Relaxed structures from a DFT study of an adatom of O on free-standing monolayer 2H-MoSe2

They can include metastable forms and reference structures, such as a clean host or a free molecule. Learned potentials proposed many of the starting structures, and made any amorphous part.

A slab (Mo36OSe72, charge -2, net moment 2 μB), relaxed in r2SCAN+rVV10:
109
Lattice="19.822 0 0 -9.911 17.1663 0 0 0 19" pbc="T T F"
Se 0.008 1.931 7.084
Se 3.307 1.91 7.104
Se 6.611 1.909 7.101
Se 9.913 1.909 7.102
Se 13.217 1.91 7.104
Se 16.516 1.931 7.085
Se -1.649 4.774 7.105
Se 1.656 4.777 7.103
Se 4.958 4.771 7.102
Se 8.262 4.77 7.103
Se 11.565 4.771 7.102
Se 14.868 4.776 7.103
Se -3.3 7.633 7.103
Se 0.003 7.634 7.104
Se 3.305 7.633 7.103
Se 6.61 7.631 7.102
Se 9.914 7.631 7.102
Se 13.219 7.632 7.104
Se -4.95 10.492 7.104
Se -1.648 10.492 7.105
Se 1.653 10.492 7.104
Se 4.954 10.489 7.103
Se 8.262 10.492 7.105
Se 11.57 10.488 7.103
Se 6.594 13.338 7.085
Se 9.93 13.338 7.086
Se -6.601 13.351 7.105
Se -3.299 13.352 7.104
Se 0.002 13.352 7.104
Se 3.304 13.352 7.106
Se -8.235 16.207 7.085
Se -4.946 16.213 7.103
Se -1.649 16.213 7.103
Se 1.649 16.213 7.102
Se 4.937 16.208 7.085
Se 8.263 16.215 7.142
Mo 0.063 0.037 8.74
Mo 16.462 0.036 8.74
Mo 8.262 14.239 8.74
Mo 6.614 0.003 8.756
Mo 9.911 0.003 8.756
Mo -1.648 2.859 8.751
Mo 1.651 2.868 8.753
Mo 4.961 2.864 8.754
Mo 8.261 2.861 8.754
Mo 11.564 2.864 8.754
Mo 14.872 2.868 8.753
Mo -3.3 5.728 8.756
Mo 0.002 5.728 8.756
Mo 3.309 5.727 8.756
Mo 6.609 5.724 8.755
Mo 9.915 5.725 8.755
Mo 13.215 5.726 8.756
Mo -4.951 8.586 8.757
Mo -1.649 8.584 8.758
Mo 1.654 8.586 8.757
Mo 4.957 8.582 8.756
Mo 8.263 8.583 8.755
Mo 11.566 8.582 8.756
Mo -6.6 11.445 8.757
Mo -3.301 11.446 8.758
Mo 0.004 11.447 8.758
Mo 3.303 11.445 8.757
Mo 6.604 11.447 8.754
Mo 9.92 11.446 8.754
Mo -8.258 14.309 8.752
Mo -4.949 14.304 8.756
Mo -1.648 14.306 8.757
Mo 1.651 14.306 8.757
Mo 4.963 14.309 8.752
Mo -6.601 17.162 8.753
Mo 3.303 17.163 8.753
Se 8.263 16.215 10.262
Se 0.007 1.917 10.412
Se 3.307 1.909 10.403
Se 6.61 1.91 10.408
Se 9.914 1.91 10.408
Se 13.217 1.91 10.404
Se 16.518 1.916 10.412
Se -1.649 4.768 10.406
Se 1.656 4.774 10.408
Se 4.959 4.77 10.408
Se 8.262 4.77 10.406
Se 11.565 4.77 10.408
Se 14.868 4.773 10.408
Se -3.3 7.632 10.411
Se 0.003 7.632 10.411
Se 3.306 7.632 10.41
Se 6.611 7.631 10.408
Se 9.913 7.631 10.408
Se 13.218 7.632 10.409
Se -4.951 10.492 10.411
Se -1.648 10.492 10.41
Se 1.654 10.492 10.411
Se 4.956 10.49 10.409
Se 8.262 10.492 10.404
Se 11.568 10.49 10.409
Se 6.606 13.347 10.413
Se 9.919 13.347 10.413
Se -6.606 13.354 10.406
Se -3.3 13.353 10.411
Se 0.003 13.353 10.411
Se 3.309 13.355 10.406
Se -8.248 16.214 10.413
Se -4.949 16.214 10.408
Se -1.649 16.215 10.409
Se 1.651 16.215 10.409
Se 4.95 16.215 10.412
O 8.264 16.216 11.916

A slab (Mo36OSe72, charge -2, net moment 2 μB), relaxed in r2SCAN+rVV10:
109
Lattice="19.822 0 0 -9.911 17.1663 0 0 0 19" pbc="T T F"
Se 3.333 1.924 7.719
Se 6.641 1.919 7.669
Se 9.951 1.916 7.681
Se 1.659 4.795 7.701
Se 4.983 4.79 7.669
Se 8.3 4.791 7.68
Se 11.603 4.773 7.718
Se -3.318 7.604 7.733
Se -0.024 7.616 7.696
Se 3.297 7.639 7.663
Se 13.218 7.631 7.741
Se 6.635 7.659 7.681
Se 9.935 7.661 7.719
Se -4.984 10.49 7.733
Se -1.685 10.471 7.693
Se 1.617 10.475 7.666
Se 4.928 10.481 7.676
Se -3.326 13.336 7.697
Se -0.031 13.328 7.666
Se 3.268 13.33 7.708
Se 6.533 13.33 7.72
Se -4.928 16.204 7.701
Se -1.647 16.201 7.663
Se 1.63 16.192 7.676
Se 4.9 16.158 7.72
Se 0.048 1.912 7.822
Se 13.269 1.892 7.754
Se -1.647 4.732 7.769
Se 14.898 4.728 7.764
Se 8.274 10.545 7.754
Se 11.544 10.536 7.765
Se -6.636 13.373 7.769
Se -8.23 16.25 7.823
Se 16.588 1.825 7.865
Se 9.875 13.452 7.865
Se 8.327 16.251 8.172
Mo 6.649 0.005 9.329
Mo 5.008 2.891 9.333
Mo 8.291 2.872 9.326
Mo 6.634 5.743 9.326
Mo 3.33 5.754 9.328
Mo 1.638 8.582 9.331
Mo 4.943 8.576 9.326
Mo -0.026 11.428 9.334
Mo 3.255 11.405 9.337
Mo -1.659 14.293 9.332
Mo 1.594 14.281 9.337
Mo -0.011 17.158 9.326
Mo 3.41 0.014 9.398
Mo 14.903 2.843 9.442
Mo 1.718 2.945 9.398
Mo 11.583 2.857 9.366
Mo -3.293 5.719 9.413
Mo 0.011 5.744 9.38
Mo 9.936 5.736 9.357
Mo 13.234 5.717 9.396
Mo -4.953 8.584 9.39
Mo -1.66 8.579 9.364
Mo 8.266 8.601 9.366
Mo 11.569 8.601 9.396
Mo -3.311 11.437 9.364
Mo 6.527 11.417 9.376
Mo -6.604 11.454 9.414
Mo 9.915 11.484 9.443
Mo -4.93 14.302 9.381
Mo 4.879 14.26 9.409
Mo 3.241 17.11 9.376
Mo -1.558 2.894 9.49
Mo 8.051 14.129 9.526
Mo -8.183 14.369 9.491
Mo 6.352 17.073 9.526
Mo 0.281 0.161 9.621
Se 6.651 1.922 10.981
Se 9.915 1.9 10.992
Se 13.202 1.877 11.037
Se 3.399 1.962 11.021
Se 4.991 4.798 10.981
Se 8.274 4.776 10.988
Se 11.567 4.762 11.026
Se 1.713 4.853 11.027
Se -3.297 7.641 11.045
Se 3.303 7.641 10.987
Se 6.604 7.635 10.992
Se 9.908 7.635 11.027
Se 13.219 7.631 11.047
Se 0.007 7.652 11.017
Se 4.887 10.436 11.007
Se -4.942 10.489 11.046
Se -1.657 10.487 11.012
Se 1.614 10.47 10.996
Se 8.228 10.494 11.038
Se -3.28 13.345 11.018
Se -0.036 13.328 10.996
Se 3.202 13.292 11.011
Se -4.851 16.222 11.028
Se -1.642 16.205 10.987
Se 1.571 16.179 11.007
Se 16.571 1.87 11.114
Se -1.623 4.827 11.09
Se 14.877 4.762 11.074
Se 11.563 10.502 11.074
Se 6.416 13.189 11.149
Se -6.542 13.346 11.091
Se 9.905 13.415 11.114
Se 4.719 16.128 11.148
Se 0.158 2.116 11.161
Se -7.998 16.244 11.162
Se 7.702 15.891 11.335
O 9.208 16.76 11.337

A slab (Mo36OSe72, charge -2), relaxed in HSE06:
109
Lattice="19.6876 0 0 -9.8438 17.05 0 0 0 19" pbc="T T F"
Se 8.215 16.105 6.896
Se -0.009 1.871 7.035
Se 3.278 1.893 7.016
Se 6.56 1.89 7.016
Se 9.843 1.89 7.017
Se 13.121 1.897 7.015
Se 16.405 1.859 7.048
Se -1.643 4.72 7.02
Se 1.632 4.731 7.019
Se 4.916 4.736 7.017
Se 8.202 4.736 7.016
Se 11.487 4.739 7.016
Se 14.772 4.736 7.014
Se -3.279 7.576 7.019
Se -0.003 7.576 7.019
Se 3.277 7.58 7.017
Se 6.559 7.58 7.017
Se 9.847 7.58 7.016
Se 13.129 7.58 7.016
Se -4.922 10.422 7.019
Se -1.64 10.419 7.018
Se 1.642 10.423 7.02
Se 4.922 10.429 7.018
Se 8.203 10.417 7.016
Se 11.487 10.425 7.015
Se -6.575 13.266 7.019
Se -3.284 13.259 7.018
Se 0.004 13.26 7.02
Se 3.298 13.272 7.021
Se 6.587 13.28 7.04
Se 9.817 13.278 7.045
Se -8.227 16.107 7.036
Se -4.929 16.097 7.018
Se -1.641 16.098 7.017
Se 1.647 16.098 7.016
Se 4.952 16.118 7.044
Mo 3.293 0.013 8.67
Mo 13.101 0.022 8.672
Mo -1.641 2.84 8.674
Mo 1.657 2.843 8.671
Mo 4.92 2.84 8.664
Mo 8.201 2.839 8.663
Mo 11.481 2.844 8.664
Mo 14.733 2.857 8.671
Mo -3.278 5.682 8.669
Mo -0.007 5.682 8.669
Mo 3.275 5.685 8.665
Mo 6.559 5.683 8.664
Mo 9.845 5.685 8.663
Mo 13.132 5.687 8.665
Mo -4.92 8.526 8.666
Mo -1.641 8.527 8.667
Mo 1.638 8.526 8.666
Mo 4.916 8.53 8.665
Mo 8.203 8.522 8.664
Mo 11.491 8.529 8.665
Mo 6.571 11.342 8.672
Mo 9.841 11.336 8.671
Mo -6.561 11.371 8.668
Mo -3.279 11.366 8.667
Mo -0.001 11.366 8.667
Mo 3.281 11.373 8.669
Mo -8.203 14.208 8.674
Mo -4.926 14.203 8.668
Mo -1.641 14.206 8.666
Mo 1.645 14.206 8.669
Mo 4.928 14.212 8.675
Mo 8.201 14.342 8.686
Mo -3.283 17.044 8.665
Mo 0.001 17.043 8.665
Mo 6.688 16.975 8.688
Mo 9.751 16.996 8.68
Se 0 1.884 10.322
Se 3.283 1.895 10.32
Se 6.561 1.892 10.313
Se 9.842 1.893 10.312
Se 13.115 1.9 10.322
Se 16.396 1.879 10.315
Se -1.643 4.725 10.323
Se 1.635 4.734 10.318
Se 4.918 4.736 10.312
Se 8.202 4.736 10.31
Se 11.485 4.739 10.312
Se 14.768 4.74 10.322
Se -3.28 7.577 10.316
Se -0.002 7.577 10.316
Se 3.279 7.579 10.314
Se 6.56 7.578 10.312
Se 9.846 7.578 10.312
Se 13.127 7.579 10.314
Se -4.921 10.421 10.316
Se -1.64 10.419 10.317
Se 1.641 10.422 10.316
Se 4.921 10.424 10.32
Se 8.204 10.411 10.321
Se 11.488 10.42 10.321
Se -6.571 13.264 10.323
Se -3.283 13.259 10.316
Se 0.002 13.26 10.316
Se 3.294 13.269 10.323
Se 6.577 13.263 10.323
Se 9.829 13.261 10.316
Se -8.211 16.108 10.32
Se -4.925 16.099 10.318
Se -1.641 16.1 10.314
Se 1.642 16.1 10.322
Se 4.93 16.117 10.321
Se 8.22 16.106 10.443
O 8.262 16.118 12.104

A slab (Mo36OSe72, charge -2, net moment 2 μB), relaxed in HSE06:
109
Lattice="19.6876 0 0 -9.8438 17.05 0 0 0 19" pbc="T T F"
Se 3.316 1.915 7.727
Se 6.601 1.91 7.675
Se 9.888 1.906 7.688
Se 11.528 4.743 7.729
Se 1.652 4.768 7.707
Se 4.955 4.762 7.676
Se 8.249 4.762 7.688
Se -3.294 7.552 7.742
Se -0.022 7.566 7.702
Se 3.277 7.59 7.669
Se 6.595 7.61 7.689
Se 9.872 7.612 7.729
Se -4.95 10.42 7.741
Se -1.673 10.4 7.698
Se 1.607 10.405 7.672
Se 4.896 10.41 7.684
Se -3.302 13.247 7.7
Se -0.029 13.239 7.671
Se 3.246 13.24 7.717
Se 6.485 13.237 7.731
Se 4.863 16.047 7.731
Se -4.889 16.096 7.706
Se -1.632 16.093 7.667
Se 1.619 16.084 7.684
Se 0.055 1.905 7.835
Se 13.185 1.881 7.767
Se -1.633 4.701 7.778
Se 14.799 4.697 7.775
Se 13.131 7.58 7.752
Se 8.221 10.477 7.767
Se 11.468 10.467 7.774
Se -6.589 13.285 7.777
Se -8.167 16.145 7.834
Se 16.481 1.809 7.883
Se 9.807 13.368 7.883
Se 8.276 16.145 8.191
Mo 6.609 0.007 9.326
Mo 4.981 2.875 9.331
Mo 8.24 2.856 9.326
Mo 3.311 5.72 9.327
Mo 6.593 5.707 9.326
Mo 1.628 8.525 9.329
Mo 4.912 8.519 9.326
Mo 3.232 11.327 9.338
Mo -0.025 11.352 9.331
Mo -1.647 14.197 9.328
Mo 1.582 14.185 9.337
Mo -0.01 17.044 9.325
Mo 3.398 0.018 9.398
Mo 11.506 2.839 9.369
Mo 14.805 2.829 9.448
Mo 1.715 2.933 9.399
Mo -3.269 5.681 9.417
Mo 0.015 5.711 9.38
Mo 9.871 5.699 9.36
Mo 13.148 5.68 9.4
Mo -4.917 8.527 9.392
Mo -1.646 8.523 9.363
Mo 8.212 8.544 9.369
Mo 11.493 8.545 9.4
Mo 6.481 11.336 9.381
Mo -6.558 11.378 9.416
Mo -3.286 11.362 9.362
Mo 9.852 11.406 9.447
Mo -4.891 14.208 9.379
Mo 4.84 14.161 9.415
Mo 3.214 16.995 9.38
Mo -1.539 2.881 9.495
Mo 7.986 14.027 9.534
Mo -8.118 14.276 9.494
Mo 6.297 16.952 9.534
Mo 0.293 0.17 9.629
Se 6.611 1.911 10.973
Se 9.849 1.888 10.986
Se 13.114 1.866 11.033
Se 3.383 1.953 11.013
Se 8.22 4.745 10.982
Se 11.49 4.732 11.023
Se 1.707 4.828 11.02
Se 4.961 4.769 10.973
Se -3.271 7.592 11.04
Se 0.01 7.603 11.01
Se 3.282 7.591 10.979
Se 6.561 7.585 10.986
Se 9.843 7.585 11.023
Se 13.133 7.582 11.044
Se -4.904 10.421 11.039
Se -1.644 10.418 11.003
Se 1.602 10.4 10.987
Se 4.851 10.363 11.002
Se 8.174 10.424 11.033
Se -0.037 13.238 10.987
Se 3.176 13.2 11.006
Se -3.254 13.256 11.009
Se -4.809 16.114 11.019
Se -1.628 16.096 10.978
Se 1.556 16.069 11.002
Se 16.461 1.86 11.111
Se 14.779 4.734 11.072
Se -1.606 4.8 11.086
Se 11.49 10.432 11.072
Se 6.364 13.092 11.15
Se -6.49 13.259 11.085
Se 9.842 13.325 11.11
Se 4.677 16.015 11.15
Se 0.168 2.113 11.159
Se -7.93 16.138 11.158
Se 7.654 15.785 11.328
O 9.146 16.648 11.333

A slab (Mo36OSe72, charge -2), relaxed in HSE06:
109
Lattice="19.6876 0 0 -9.8438 17.05 0 0 0 19" pbc="T T F"
Se 3.323 1.918 7.732
Se 6.603 1.911 7.685
Se 9.886 1.905 7.693
Se 11.528 4.742 7.727
Se 1.656 4.77 7.712
Se 4.956 4.763 7.684
Se 8.248 4.762 7.693
Se -3.291 7.553 7.743
Se -0.021 7.567 7.708
Se 3.276 7.589 7.677
Se 6.593 7.609 7.693
Se 9.871 7.612 7.727
Se 13.132 7.582 7.747
Se -4.948 10.423 7.743
Se -1.672 10.402 7.706
Se 1.604 10.404 7.681
Se 4.89 10.407 7.688
Se -3.301 13.249 7.709
Se -0.032 13.238 7.682
Se 3.239 13.237 7.721
Se 6.477 13.233 7.725
Se 4.855 16.042 7.725
Se -4.885 16.099 7.712
Se -1.633 16.093 7.678
Se 1.614 16.082 7.688
Se 0.065 1.9 7.834
Se 13.185 1.88 7.764
Se -1.628 4.701 7.775
Se 14.803 4.696 7.77
Se 8.22 10.478 7.764
Se 11.469 10.471 7.77
Se -6.587 13.29 7.776
Se -8.165 16.154 7.834
Se 16.487 1.805 7.876
Se 9.807 13.374 7.876
Se 8.275 16.143 8.182
Mo 6.61 0.009 9.336
Mo 4.983 2.877 9.341
Mo 8.242 2.857 9.333
Mo 3.312 5.719 9.336
Mo 6.595 5.709 9.333
Mo 1.627 8.525 9.339
Mo 4.913 8.519 9.332
Mo 3.23 11.326 9.345
Mo -0.027 11.351 9.342
Mo -1.647 14.197 9.34
Mo 1.58 14.185 9.345
Mo -0.01 17.045 9.333
Mo 3.399 0.019 9.402
Mo 11.508 2.84 9.369
Mo 14.81 2.827 9.441
Mo 1.716 2.933 9.401
Mo -3.267 5.678 9.414
Mo 0.017 5.709 9.384
Mo 9.873 5.7 9.36
Mo 13.15 5.68 9.395
Mo -4.917 8.527 9.391
Mo -1.646 8.522 9.369
Mo 8.213 8.546 9.368
Mo 11.494 8.548 9.395
Mo 6.48 11.335 9.378
Mo -6.56 11.381 9.414
Mo -3.287 11.363 9.369
Mo 9.853 11.411 9.441
Mo -4.891 14.21 9.385
Mo 4.838 14.159 9.412
Mo 3.213 16.994 9.379
Mo -1.529 2.877 9.489
Mo 7.98 14.027 9.525
Mo -8.118 14.286 9.49
Mo 6.294 16.946 9.525
Mo 0.289 0.167 9.622
Se 6.613 1.914 10.982
Se 9.854 1.891 10.991
Se 13.121 1.867 11.03
Se 3.384 1.954 11.019
Se 8.225 4.749 10.987
Se 11.495 4.734 11.02
Se 1.706 4.826 11.026
Se 4.964 4.771 10.982
Se -3.274 7.588 11.039
Se 0.007 7.6 11.017
Se 3.284 7.591 10.987
Se 6.565 7.588 10.991
Se 9.846 7.588 11.02
Se 13.132 7.582 11.039
Se -4.91 10.421 11.039
Se -1.647 10.416 11.012
Se 1.602 10.399 10.998
Se 4.854 10.364 11.006
Se 8.176 10.428 11.029
Se -0.037 13.238 10.998
Se 3.177 13.201 11.011
Se -3.258 13.256 11.017
Se -4.811 16.115 11.026
Se -1.627 16.098 10.988
Se 1.559 16.071 11.007
Se 16.468 1.853 11.102
Se 14.781 4.73 11.067
Se -1.607 4.793 11.085
Se 11.487 10.435 11.067
Se 6.364 13.092 11.146
Se -6.496 13.261 11.085
Se 9.839 13.333 11.102
Se 4.678 16.014 11.146
Se 0.17 2.104 11.155
Se -7.935 16.143 11.155
Se 7.65 15.783 11.317
O 9.146 16.646 11.322

A slab (Mo36OSe72), relaxed in r2SCAN+rVV10:
109
Lattice="19.822 0 0 -9.911 17.1663 0 0 0 19" pbc="T T F"
Se 3.335 1.906 7.843
Se 6.617 1.904 7.838
Se 9.902 1.904 7.839
Se 13.184 1.905 7.844
Se 0.118 1.975 7.8
Se 16.4 1.975 7.8
Se -1.652 4.786 7.817
Se 1.666 4.796 7.843
Se 4.962 4.772 7.843
Se 8.259 4.769 7.841
Se 11.557 4.771 7.844
Se 14.852 4.796 7.844
Se -3.303 7.635 7.844
Se 0 7.635 7.844
Se 3.306 7.639 7.839
Se 6.608 7.628 7.841
Se 9.91 7.628 7.841
Se 13.213 7.638 7.839
Se -4.952 10.491 7.841
Se -1.652 10.492 7.841
Se 1.649 10.492 7.842
Se 4.948 10.483 7.839
Se 8.259 10.483 7.843
Se 11.57 10.483 7.838
Se -6.602 13.348 7.843
Se -3.301 13.35 7.84
Se -0.002 13.35 7.841
Se 3.298 13.348 7.844
Se 6.59 13.325 7.843
Se 9.928 13.325 7.843
Se 8.259 16.076 7.799
Se -8.244 16.203 7.816
Se -4.95 16.209 7.843
Se -1.652 16.209 7.841
Se 1.647 16.209 7.844
Se 4.94 16.203 7.817
Mo 6.612 0 9.499
Mo 9.906 -0.001 9.5
O 18.17 0.953 9.5
Mo -1.652 2.935 9.501
Mo 1.714 2.897 9.5
Mo 4.977 2.859 9.499
Mo 8.259 2.86 9.5
Mo 11.541 2.859 9.5
Mo 14.804 2.896 9.501
Mo -3.292 5.727 9.501
Mo -0.011 5.727 9.5
Mo 3.313 5.741 9.5
Mo 6.611 5.723 9.499
Mo 9.908 5.723 9.5
Mo 13.205 5.741 9.5
Mo -4.958 8.587 9.5
Mo -1.652 8.589 9.5
Mo 1.654 8.587 9.5
Mo 4.955 8.583 9.5
Mo 8.259 8.579 9.499
Mo 11.563 8.583 9.499
Mo -6.605 11.439 9.499
Mo -3.302 11.445 9.5
Mo -0.002 11.445 9.5
Mo 3.301 11.439 9.5
Mo 6.596 11.426 9.5
Mo 9.923 11.425 9.499
Mo 8.259 14.233 9.5
Mo -8.249 14.312 9.499
Mo -4.95 14.301 9.499
Mo -1.652 14.303 9.5
Mo 1.646 14.301 9.5
Mo 4.945 14.312 9.5
Mo -9.847 17.129 9.5
Mo 6.543 17.129 9.5
Mo -6.609 17.154 9.499
Mo 3.305 17.154 9.5
Se 3.335 1.905 11.156
Se 6.617 1.904 11.161
Se 9.901 1.904 11.161
Se 13.183 1.905 11.157
Se 0.118 1.975 11.2
Se 16.4 1.975 11.201
Se -1.652 4.786 11.184
Se 1.667 4.796 11.157
Se 4.962 4.771 11.156
Se 8.259 4.769 11.157
Se 11.556 4.772 11.156
Se 14.852 4.796 11.157
Se -3.304 7.635 11.157
Se 0 7.635 11.156
Se 3.306 7.639 11.161
Se 6.608 7.628 11.157
Se 9.91 7.629 11.157
Se 13.212 7.639 11.161
Se -4.953 10.492 11.158
Se -1.652 10.493 11.159
Se 1.649 10.492 11.158
Se 4.948 10.483 11.161
Se 8.259 10.482 11.156
Se 11.57 10.483 11.16
Se -6.602 13.348 11.155
Se -3.302 13.35 11.159
Se -0.003 13.35 11.159
Se 3.298 13.348 11.156
Se 6.59 13.324 11.156
Se 9.928 13.325 11.156
Se 8.259 16.076 11.2
Se -8.243 16.203 11.183
Se -4.95 16.209 11.155
Se -1.652 16.209 11.158
Se 1.646 16.209 11.156
Se 4.94 16.203 11.184

A slab (Mo36OSe72), relaxed in HSE06:
109
Lattice="19.6876 0 0 -9.8438 17.05 0 0 0 19" pbc="T T F"
Se 3.312 1.893 7.848
Se 6.573 1.891 7.843
Se 9.836 1.891 7.845
Se 0.115 1.962 7.812
Se 16.294 1.961 7.815
Se 4.928 4.739 7.849
Se 8.204 4.737 7.847
Se -1.641 4.758 7.823
Se 1.655 4.764 7.85
Se 3.284 7.588 7.845
Se 6.563 7.577 7.848
Se 9.843 7.577 7.847
Se 13.124 7.587 7.845
Se -4.918 10.42 7.848
Se -1.64 10.421 7.848
Se 1.638 10.421 7.849
Se 4.914 10.413 7.845
Se 8.202 10.413 7.849
Se 11.492 10.412 7.844
Se 6.545 13.236 7.85
Se 9.862 13.234 7.848
Se -6.556 13.256 7.848
Se -3.278 13.259 7.846
Se -0.002 13.259 7.848
Se 8.205 15.971 7.812
Se -8.184 16.091 7.819
Se -4.916 16.099 7.85
Se -1.639 16.099 7.848
Se 4.904 16.092 7.823
Se 13.096 1.893 7.852
Se 11.48 4.739 7.851
Se 14.752 4.763 7.852
Se -3.281 7.583 7.852
Se 0 7.583 7.853
Se 3.276 13.258 7.852
Se 1.636 16.099 7.852
Mo 6.568 0 9.498
Mo 9.839 0 9.5
O 18.049 0.948 9.5
Mo 4.944 2.839 9.498
Mo 8.204 2.841 9.498
Mo 11.464 2.839 9.5
Mo -1.639 2.922 9.502
Mo 1.705 2.878 9.499
Mo 14.705 2.877 9.502
Mo -3.269 5.689 9.502
Mo -0.012 5.688 9.502
Mo 3.291 5.703 9.499
Mo 6.566 5.685 9.498
Mo 9.841 5.685 9.498
Mo 13.116 5.703 9.5
Mo -4.925 8.529 9.5
Mo -1.641 8.532 9.501
Mo 1.644 8.529 9.5
Mo 4.922 8.525 9.499
Mo 8.203 8.521 9.498
Mo 11.485 8.525 9.498
Mo 6.55 11.349 9.499
Mo 9.856 11.349 9.497
Mo -6.56 11.361 9.498
Mo -3.279 11.368 9.499
Mo -0.002 11.368 9.5
Mo 3.279 11.362 9.5
Mo 8.205 14.136 9.498
Mo -8.191 14.215 9.497
Mo -4.915 14.204 9.498
Mo -1.64 14.206 9.499
Mo 1.634 14.204 9.5
Mo 4.911 14.216 9.501
Mo -9.772 17.01 9.499
Mo -6.564 17.037 9.498
Mo 3.284 17.036 9.501
Mo 6.496 17.009 9.5
Se 3.314 1.892 11.148
Se 4.929 4.739 11.147
Se 8.203 4.737 11.149
Se 11.478 4.739 11.148
Se -3.282 7.585 11.149
Se 0 7.584 11.149
Se 6.564 7.577 11.149
Se 9.843 7.577 11.149
Se -4.919 10.421 11.15
Se 8.204 10.412 11.147
Se 6.548 13.235 11.149
Se 9.862 13.234 11.147
Se -6.556 13.257 11.147
Se 3.275 13.257 11.149
Se -4.916 16.099 11.146
Se -1.641 16.099 11.15
Se 1.635 16.099 11.149
Se 6.573 1.891 11.152
Se 9.834 1.891 11.154
Se 13.095 1.892 11.151
Se 0.117 1.961 11.188
Se 16.295 1.96 11.188
Se -1.641 4.757 11.18
Se 1.657 4.763 11.15
Se 14.751 4.764 11.151
Se 3.284 7.587 11.153
Se 13.122 7.588 11.154
Se -1.641 10.423 11.152
Se 1.638 10.421 11.151
Se 4.915 10.412 11.153
Se 11.492 10.412 11.152
Se -3.279 13.26 11.151
Se -0.003 13.26 11.152
Se 8.206 15.969 11.186
Se -8.183 16.09 11.177
Se 4.905 16.092 11.178

A slab (Mo36OSe72, charge -1, net moment 1 μB), relaxed in HSE06:
109
Lattice="19.6876 0 0 -9.8438 17.05 0 0 0 19" pbc="T T F"
Se 0.006 1.916 7.097
Se 3.285 1.894 7.116
Se 6.565 1.895 7.115
Se 9.843 1.895 7.115
Se 13.123 1.894 7.116
Se 16.402 1.916 7.097
Se -1.64 4.74 7.117
Se 1.644 4.744 7.115
Se 4.923 4.738 7.114
Se 8.204 4.736 7.115
Se 11.485 4.738 7.114
Se 14.764 4.744 7.115
Se -3.28 7.581 7.117
Se 0 7.581 7.117
Se 3.281 7.578 7.117
Se 6.564 7.578 7.114
Se 9.844 7.578 7.114
Se 13.127 7.578 7.117
Se -4.919 10.419 7.116
Se -1.64 10.419 7.119
Se 1.64 10.419 7.116
Se 4.916 10.415 7.113
Se 8.204 10.418 7.115
Se 11.492 10.415 7.113
Se 6.548 13.246 7.094
Se 9.86 13.246 7.094
Se -6.558 13.258 7.117
Se -3.278 13.26 7.117
Se -0.002 13.26 7.117
Se 3.279 13.258 7.117
Se -8.178 16.097 7.096
Se -4.913 16.101 7.113
Se -1.64 16.1 7.116
Se 1.634 16.101 7.113
Se 4.899 16.097 7.096
Se 8.204 16.102 7.145
Mo 0.056 0.028 8.744
Mo 16.353 0.027 8.744
Mo 8.204 14.147 8.742
Mo 6.566 -0.001 8.763
Mo 9.842 -0.001 8.763
Mo -1.64 2.839 8.757
Mo 1.64 2.848 8.759
Mo 4.925 2.844 8.761
Mo 8.204 2.842 8.762
Mo 11.483 2.844 8.761
Mo 14.768 2.848 8.758
Mo -3.281 5.687 8.763
Mo 0.001 5.687 8.763
Mo 3.284 5.685 8.763
Mo 6.563 5.684 8.762
Mo 9.845 5.684 8.762
Mo 13.124 5.685 8.763
Mo -4.921 8.527 8.765
Mo -1.64 8.526 8.766
Mo 1.641 8.527 8.765
Mo 4.923 8.524 8.763
Mo 8.204 8.524 8.761
Mo 11.485 8.524 8.763
Mo -6.56 11.363 8.763
Mo -3.281 11.367 8.766
Mo 0.001 11.367 8.766
Mo 3.28 11.364 8.763
Mo 6.555 11.367 8.758
Mo 9.853 11.367 8.758
Mo -4.917 14.209 8.763
Mo -1.64 14.208 8.765
Mo 1.637 14.209 8.763
Mo 4.927 14.21 8.756
Mo 11.481 14.21 8.756
Mo -6.555 17.042 8.758
Mo 3.275 17.042 8.758
Se 8.205 16.102 10.265
Se 0.005 1.901 10.41
Se 3.283 1.893 10.404
Se 6.564 1.896 10.41
Se 9.844 1.895 10.41
Se 13.125 1.893 10.404
Se 16.403 1.901 10.41
Se -1.64 4.732 10.406
Se 1.644 4.739 10.41
Se 4.923 4.737 10.41
Se 8.204 4.736 10.409
Se 11.485 4.737 10.41
Se 14.764 4.739 10.41
Se -3.28 7.579 10.413
Se 0 7.579 10.413
Se 3.283 7.578 10.411
Se 6.565 7.579 10.41
Se 9.843 7.578 10.41
Se 13.125 7.578 10.411
Se -4.922 10.42 10.414
Se -1.64 10.419 10.413
Se 1.642 10.42 10.413
Se 4.921 10.418 10.411
Se 8.204 10.42 10.403
Se 11.487 10.418 10.411
Se -6.565 13.262 10.405
Se -3.28 13.261 10.413
Se 0 13.261 10.413
Se 3.285 13.262 10.405
Se 6.562 13.255 10.411
Se 9.846 13.255 10.411
Se -8.192 16.103 10.411
Se -4.918 16.103 10.411
Se -1.64 16.102 10.412
Se 1.638 16.103 10.411
Se 4.913 16.103 10.411
O 8.205 16.093 11.906
